Relaxed crystal structures

CaPt5 (P6/mmm), relaxed in r2SCAN:
{"group": "P6/mmm", "cell": {"a": 5.353, "c": 4.386}, "sites": [["Ca", "1a", 0, 0, 0], ["Pt", "2c", "1/3", "2/3", 0], ["Pt", "3g", 0.5, 0, 0.5]]}

LaRh2Pt3 (P6/mmm), relaxed in r2SCAN:
{"group": "P6/mmm", "cell": {"a": 5.347, "c": 4.378}, "sites": [["La", "1a", 0, 0, 0], ["Rh", "2c", "1/3", "2/3", 0], ["Pt", "3g", 0.5, 0, 0.5]]}

LaRh3Pt2 (P6/mmm), relaxed in r2SCAN:
{"group": "P6/mmm", "cell": {"a": 5.348, "c": 4.33}, "sites": [["La", "1a", 0, 0, 0], ["Pt", "2c", "1/3", "2/3", 0], ["Rh", "3g", 0.5, 0, 0.5]]}

BaRh5 (P6/mmm), relaxed in r2SCAN:
{"group": "P6/mmm", "cell": {"a": 5.395, "c": 4.272}, "sites": [["Ba", "1a", 0, 0, 0], ["Rh", "2c", "1/3", "2/3", 0], ["Rh", "3g", 0.5, 0, 0.5]]}

LaRh2Ir3 (P6/mmm), relaxed in r2SCAN:
{"group": "P6/mmm", "cell": {"a": 5.305, "c": 4.315}, "sites": [["La", "1a", 0, 0, 0], ["Rh", "2c", "1/3", "2/3", 0], ["Ir", "3g", 0.5, 0, 0.5]]}

LaRh3Ir2 (P6/mmm), no spin, relaxed in r2SCAN:
{"group": "P6/mmm", "cell": {"a": 5.306, "c": 4.308}, "sites": [["La", "1a", 0, 0, 0], ["Ir", "2c", "1/3", "2/3", 0], ["Rh", "3g", 0.5, 0, 0.5]]}
